Relaxed crystal structures

Ca6ZrO8 (Fm-3m), relaxed in r2SCAN0:
{"group": "Fm-3m", "cell": {"a": 9.51}, "sites": [["Ca", "24d", 0, 0.25, 0.25], ["Zr", "4a", 0, 0, 0], ["O", "8c", 0.25, 0.25, 0.25], ["O", "24e", 0.2208, 0, 0]]}

Ca23ZnZr4O32 (Amm2), relaxed in r2SCAN0:
{"group": "Amm2", "cell": {"a": 9.462, "b": 13.409, "c": 13.465}, "sites": [["Ca", "2a", 0, 0, 0], ["Ca", "2a", 0, 0, 0.4981], ["Ca", "2b", 0.5, 0, 0.0005], ["Ca", "4d", 0, 0.2491, 0.251], ["Ca", "4e", 0.5, 0.2462, 0.7479], ["Ca", "8f", 0.2495, 0.1243, 0.6232], ["Ca", "8f", 0.2493, 0.1254, 0.8745], ["Ca", "8f", 0.2503, 0.126, 0.1242], ["Ca", "8f", 0.2586, 0.1221, 0.3735], ["Zn", "2b", 0.5, 0, 0.5287], ["Zr", "2a", 0, 0, 0.2498], ["Zr", "2a", 0, 0, 0.7492], ["Zr", "4e", 0.5, 0.2483, 0.4961], ["O", "4c", 0.2214, 0, 0.7493], ["O", "4c", 0.222, 0, 0.2482], ["O", "4c", 0.25, 0, 0.9996], ["O", "4c", 0.2637, 0, 0.5005], ["O", "4d", 0, 0.1093, 0.3609], ["O", "4d", 0, 0.1096, 0.6377], ["O", "4d", 0, 0.1104, 0.8597], ["O", "4d", 0, 0.1109, 0.1394], ["O", "4e", 0.5, 0.13, 0.6053], ["O", "4e", 0.5, 0.1385, 0.8897], ["O", "4e", 0.5, 0.1433, 0.1094], ["O", "4e", 0.5, 0.1453, 0.3824], ["O", "8f", 0.2507, 0.249, 0.7486], ["O", "8f", 0.2791, 0.2487, 0.499]]}

Ca23GaZr4O32 (Cm), relaxed in r2SCAN0:
{"group": "Cm", "cell": {"a": 13.48, "b": 13.468, "c": 9.504, "beta": 90.18}, "sites": [["Ca", "2a", 0, 0, 0], ["Ca", "2a", 0.0026, 0, 0.501], ["Ca", "2a", 0.4966, 0, 0.0049], ["Ca", "4b", 0.1236, 0.3775, 0.7539], ["Ca", "4b", 0.1263, 0.1244, 0.7514], ["Ca", "4b", 0.127, 0.1237, 0.2495], ["Ca", "4b", 0.13, 0.3732, 0.2441], ["Ca", "4b", 0.2433, 0.2493, 0.5018], ["Ca", "4b", 0.2521, 0.2461, 0.9993], ["Ca", "4b", 0.3753, 0.3736, 0.7513], ["Ca", "4b", 0.3773, 0.374, 0.2499], ["Ca", "4b", 0.378, 0.1272, 0.2621], ["Ca", "4b", 0.3801, 0.1231, 0.741], ["Ga", "2a", 0.5307, 0, 0.4769], ["Zr", "2a", 0.2517, 0, 0.5008], ["Zr", "2a", 0.756, 0, 0.4995], ["Zr", "4b", 0.0006, 0.2506, 0.0009], ["O", "2a", 0.0004, 0, 0.2502], ["O", "2a", 0.252, 0, 0.7215], ["O", "2a", 0.2533, 0, 0.2796], ["O", "2a", 0.5028, 0, 0.7706], ["O", "2a", 0.508, 0, 0.2695], ["O", "2a", 0.7503, 0, 0.7184], ["O", "2a", 0.7527, 0, 0.2792], ["O", "2a", 0.9995, 0, 0.7508], ["O", "4b", 0.0011, 0.2502, 0.78], ["O", "4b", 0.0029, 0.2497, 0.2225], ["O", "4b", 0.1106, 0.139, 0.0007], ["O", "4b", 0.1115, 0.3601, 0.0021], ["O", "4b", 0.1332, 0.396, 0.4949], ["O", "4b", 0.1359, 0.1093, 0.5003], ["O", "4b", 0.2492, 0.2511, 0.7505], ["O", "4b", 0.2511, 0.2503, 0.2509], ["O", "4b", 0.3481, 0.1189, 0.5006], ["O", "4b", 0.3582, 0.3887, 0.5004], ["O", "4b", 0.3902, 0.3595, 0.0007], ["O", "4b", 0.3913, 0.1397, 0.0052]]}

Ca23MgZr4O32 (Cmmm), relaxed in r2SCAN0:
{"group": "Cmmm", "cell": {"a": 13.354, "b": 13.459, "c": 9.476}, "sites": [["Ca", "2a", 0, 0, 0], ["Ca", "2b", 0.5, 0, 0], ["Ca", "2c", 0.5, 0, 0.5], ["Ca", "4e", 0.25, 0.25, 0], ["Ca", "4f", 0.25, 0.25, 0.5], ["Ca", "16r", 0.1229, 0.1249, 0.2534], ["Ca", "16r", 0.1259, 0.3754, 0.2498], ["Mg", "2d", 0, 0, 0.5], ["Zr", "4h", 0.2463, 0, 0.5], ["Zr", "4i", 0, 0.25, 0], ["O", "4k", 0, 0, 0.2616], ["O", "4l", 0, 0.5, 0.2506], ["O", "8m", 0.25, 0.25, 0.2517], ["O", "8n", 0, 0.251, 0.2213], ["O", "8o", 0.2487, 0, 0.2792], ["O", "8p", 0.1098, 0.1388, 0], ["O", "8p", 0.111, 0.3605, 0], ["O", "8q", 0.1321, 0.1073, 0.5], ["O", "8q", 0.1421, 0.3896, 0.5]]}

Ca23CrZr4O32 (P2/m), relaxed in r2SCAN0:
{"group": "P2/m", "cell": {"a": 9.469, "b": 9.453, "c": 9.542, "beta": 90.25}, "sites": [["Ca", "1a", 0, 0, 0], ["Ca", "1b", 0, 0.5, 0], ["Ca", "1c", 0, 0, 0.5], ["Ca", "1d", 0.5, 0, 0], ["Ca", "1e", 0.5, 0.5, 0], ["Ca", "1f", 0, 0.5, 0.5], ["Ca", "1g", 0.5, 0, 0.5], ["Ca", "4o", 0.0013, 0.2499, 0.2504], ["Ca", "4o", 0.2504, 0.2497, 0.0005], ["Ca", "4o", 0.2527, 0.2537, 0.5012], ["Ca", "4o", 0.4976, 0.2548, 0.7494], ["Cr", "1h", 0.5, 0.5, 0.5], ["Zr", "2m", 0.2502, 0, 0.7495], ["Zr", "2n", 0.2546, 0.5, 0.2496], ["O", "2i", 0, 0.25, 0], ["O", "2j", 0.5, 0.2492, 0], ["O", "2k", 0, 0.2526, 0.5], ["O", "2l", 0.5, 0.2655, 0.5], ["O", "2m", 0.0283, 0, 0.7489], ["O", "2m", 0.2501, 0, 0.9696], ["O", "2m", 0.252, 0, 0.5291], ["O", "2m", 0.4713, 0, 0.7474], ["O", "2n", 0.0315, 0.5, 0.2542], ["O", "2n", 0.2482, 0.5, 0.0302], ["O", "2n", 0.2687, 0.5, 0.4724], ["O", "2n", 0.4728, 0.5, 0.2401], ["O", "4o", 0.249, 0.2218, 0.7501], ["O", "4o", 0.2511, 0.2787, 0.2512]]}

Ca23Zr4VO32 (Cmmm), relaxed in r2SCAN0:
{"group": "Cmmm", "cell": {"a": 13.353, "b": 13.457, "c": 9.477}, "sites": [["Ca", "2a", 0, 0, 0], ["Ca", "2b", 0.5, 0, 0], ["Ca", "2c", 0.5, 0, 0.5], ["Ca", "4e", 0.25, 0.25, 0], ["Ca", "4f", 0.25, 0.25, 0.5], ["Ca", "16r", 0.1227, 0.1249, 0.2534], ["Ca", "16r", 0.1259, 0.3754, 0.2497], ["Zr", "4h", 0.2466, 0, 0.5], ["Zr", "4i", 0, 0.25, 0], ["V", "2d", 0, 0, 0.5], ["O", "4k", 0, 0, 0.2583], ["O", "4l", 0, 0.5, 0.2507], ["O", "8m", 0.25, 0.25, 0.2517], ["O", "8n", 0, 0.2512, 0.2213], ["O", "8o", 0.2485, 0, 0.2793], ["O", "8p", 0.1099, 0.1391, 0], ["O", "8p", 0.1111, 0.3607, 0], ["O", "8q", 0.1327, 0.108, 0.5], ["O", "8q", 0.142, 0.3897, 0.5]]}

Ca23PdZr4O32 (Cmmm), relaxed in r2SCAN0:
{"group": "Cmmm", "cell": {"a": 13.383, "b": 13.467, "c": 9.486}, "sites": [["Ca", "2a", 0, 0, 0], ["Ca", "2b", 0.5, 0, 0], ["Ca", "2c", 0.5, 0, 0.5], ["Ca", "4e", 0.25, 0.25, 0], ["Ca", "4f", 0.25, 0.25, 0.5], ["Ca", "16r", 0.1229, 0.125, 0.2534], ["Ca", "16r", 0.1258, 0.3753, 0.2495], ["Pd", "2d", 0, 0, 0.5], ["Zr", "4h", 0.2481, 0, 0.5], ["Zr", "4i", 0, 0.2499, 0], ["O", "4k", 0, 0, 0.2517], ["O", "4l", 0, 0.5, 0.2504], ["O", "8m", 0.25, 0.25, 0.2513], ["O", "8n", 0, 0.2509, 0.2213], ["O", "8o", 0.2484, 0, 0.2797], ["O", "8p", 0.11, 0.1395, 0], ["O", "8p", 0.1108, 0.3606, 0], ["O", "8q", 0.1366, 0.1109, 0.5], ["O", "8q", 0.1413, 0.39, 0.5]]}

Ca23CdZr4O32 (Cmmm), relaxed in r2SCAN0:
{"group": "Cmmm", "cell": {"a": 13.429, "b": 13.466, "c": 9.496}, "sites": [["Ca", "2a", 0, 0, 0], ["Ca", "2b", 0.5, 0, 0], ["Ca", "2c", 0.5, 0, 0.5], ["Ca", "4e", 0.25, 0.25, 0], ["Ca", "4f", 0.25, 0.25, 0.5], ["Ca", "16r", 0.124, 0.1251, 0.2519], ["Ca", "16r", 0.1253, 0.3751, 0.2497], ["Cd", "2d", 0, 0, 0.5], ["Zr", "4h", 0.2495, 0, 0.5], ["Zr", "4i", 0, 0.2499, 0], ["O", "4k", 0, 0, 0.2506], ["O", "4l", 0, 0.5, 0.2501], ["O", "8m", 0.25, 0.25, 0.2504], ["O", "8n", 0, 0.2504, 0.2211], ["O", "8o", 0.2492, 0, 0.2795], ["O", "8p", 0.1101, 0.1395, 0], ["O", "8p", 0.1105, 0.3604, 0], ["O", "8q", 0.1392, 0.1116, 0.5], ["O", "8q", 0.1403, 0.39, 0.5]]}
